Relaxed crystal structures

Zn3AsI3 (Pmm2), relaxed in r2SCAN+rVV10:
{"group": "Pmm2", "cell": {"a": 4.19, "b": 8.385, "c": 6.031}, "sites": [["Zn", "1a", 0, 0, 0], ["As", "1c", 0.5, 0, 0.1869], ["Zn", "2h", 0.5, 0.2268, 0.4202], ["I", "2g", 0, 0.2563, 0.7056], ["I", "1d", 0.5, 0.5, 0.2008]]}

HgZn2AsI3 (Pmm2), relaxed in r2SCAN+rVV10:
{"group": "Pmm2", "cell": {"a": 4.432, "b": 8.421, "c": 6.187}, "sites": [["Hg", "1a", 0, 0, 0], ["As", "1c", 0.5, 0, 0.1849], ["Zn", "2h", 0.5, 0.239, 0.3912], ["I", "2g", 0, 0.2641, 0.6463], ["I", "1d", 0.5, 0.5, 0.153]]}

HgZn2SbI3 (Pmm2), relaxed in r2SCAN+rVV10:
{"group": "Pmm2", "cell": {"a": 4.586, "b": 8.741, "c": 6.183}, "sites": [["Hg", "1a", 0, 0, 0], ["Sb", "1c", 0.5, 0, 0.217], ["Zn", "2h", 0.5, 0.2488, 0.4343], ["I", "2g", 0, 0.2714, 0.6833], ["I", "1d", 0.5, 0.5, 0.1972]]}

Zn2GaGeI3 (Pmm2), relaxed in r2SCAN:
{"group": "Pmm2", "cell": {"a": 4.243, "b": 8.687, "c": 6.108}, "sites": [["Ga", "1a", 0, 0, 0], ["Ge", "1c", 0.5, 0, 0.1879], ["Zn", "2h", 0.5, 0.2259, 0.4109], ["I", "2g", 0, 0.2519, 0.7051], ["I", "1d", 0.5, 0.5, 0.2174]]}

ZnIn2As2I2 (Pmn21), relaxed in r2SCAN+rVV10:
{"group": "Pmn2_1", "cell": {"a": 4.289, "b": 17.134, "c": 6.054}, "sites": [["In", "2a", 0, 0.0652, 0], ["As", "2a", 0, 0.9386, 0.7513], ["In", "2a", 0, 0.8184, 0.0178], ["As", "2a", 0, 0.1929, 0.7621], ["Zn", "2a", 0, 0.3167, 0.9536], ["I", "2a", 0, 0.679, 0.7476], ["I", "2a", 0, 0.4382, 0.7364]]}

ZnIn2As2Br2 (Pmn21), relaxed in r2SCAN:
{"group": "Pmn2_1", "cell": {"a": 4.274, "b": 16.78, "c": 6}, "sites": [["In", "2a", 0, 0.0673, 0], ["As", "2a", 0, 0.9363, 0.7552], ["In", "2a", 0, 0.8115, 0.0187], ["As", "2a", 0, 0.1998, 0.7666], ["Zn", "2a", 0, 0.3236, 0.9723], ["Br", "2a", 0, 0.6839, 0.744], ["Br", "2a", 0, 0.4429, 0.8024]]}

Zn4In2As3I5 (Pmm2), relaxed in r2SCAN:
{"group": "Pmm2", "cell": {"a": 4.248, "b": 17.022, "c": 6.113}, "sites": [["Zn", "1a", 0, 0, 0], ["As", "1c", 0.5, 0, 0.2033], ["In", "2h", 0.5, 0.1077, 0.5053], ["As", "2g", 0, 0.1189, 0.7525], ["Zn", "2g", 0, 0.2402, 0.9425], ["I", "2h", 0.5, 0.2568, 0.2266], ["I", "2g", 0, 0.3758, 0.7274], ["Zn", "1b", 0, 0.5, 0.9826], ["I", "1d", 0.5, 0.5, 0.2382]]}

Zn4In2As3I5 (Pmm2), relaxed in r2SCAN+rVV10:
{"group": "Pmm2", "cell": {"a": 4.218, "b": 16.882, "c": 6.048}, "sites": [["Zn", "1a", 0, 0, 0], ["As", "1c", 0.5, 0, 0.2036], ["In", "2h", 0.5, 0.1085, 0.5063], ["As", "2g", 0, 0.1198, 0.7554], ["Zn", "2g", 0, 0.2416, 0.947], ["I", "2h", 0.5, 0.2594, 0.2328], ["I", "2g", 0, 0.3764, 0.7241], ["Zn", "1b", 0, 0.5, 0.9851], ["I", "1d", 0.5, 0.5, 0.2444]]}

Zn4Ga2As3I5 (Pmm2), relaxed in r2SCAN:
{"group": "Pmm2", "cell": {"a": 4.111, "b": 16.886, "c": 5.948}, "sites": [["Zn", "1a", 0, 0, 0], ["As", "1c", 0.5, 0, 0.2234], ["Ga", "2h", 0.5, 0.1026, 0.5081], ["As", "2g", 0, 0.1159, 0.7326], ["Zn", "2g", 0, 0.2357, 0.9411], ["I", "2h", 0.5, 0.2468, 0.241], ["I", "2g", 0, 0.3739, 0.731], ["Zn", "1b", 0, 0.5, 0.9876], ["I", "1d", 0.5, 0.5, 0.2573]]}

Zn3SbI3 (Pmn21), relaxed in r2SCAN:
{"group": "Pmn2_1", "cell": {"a": 4.345, "b": 17.585, "c": 6.3}, "sites": [["Zn", "2a", 0, 0.0427, 0], ["Sb", "2a", 0, 0.9375, 0.713], ["Zn", "2a", 0, 0.8306, 0.981], ["I", "2a", 0, 0.1971, 0.7306], ["I", "2a", 0, 0.6864, 0.7383], ["Zn", "2a", 0, 0.572, 0.9741], ["I", "2a", 0, 0.4397, 0.7395]]}

Zn4In2As3I5 (Amm2), relaxed in r2SCAN+rVV10:
{"group": "Amm2", "cell": {"a": 4.228, "b": 16.855, "c": 12.18}, "sites": [["Zn", "2a", 0, 0, 0], ["As", "2b", 0.5, 0, 0.0933], ["In", "4e", 0.5, 0.1117, 0.2394], ["As", "4d", 0, 0.1235, 0.362], ["Zn", "2a", 0, 0, 0.4677], ["I", "2b", 0.5, 0, 0.6026], ["Zn", "4d", 0, 0.2464, 0.4586], ["I", "4e", 0.5, 0.2584, 0.1038], ["I", "4d", 0, 0.3786, 0.3534]]}

Zn4In2As3I5 (Cmm2), relaxed in r2SCAN+rVV10:
{"group": "Cmm2", "cell": {"a": 8.508, "b": 8.446, "c": 12.125}, "sites": [["As", "4c", 0.25, 0.25, 0], ["In", "4e", 0, 0.2231, 0.1185], ["As", "2a", 0, 0, 0.2684], ["I", "2b", 0, 0.5, 0.2764], ["Zn", "4d", 0.2143, 0, 0.3945], ["I", "4c", 0.25, 0.25, 0.5214], ["I", "2a", 0, 0, 0.7671], ["I", "2b", 0, 0.5, 0.7628], ["Zn", "4d", 0.255, 0, 0.8986]]}
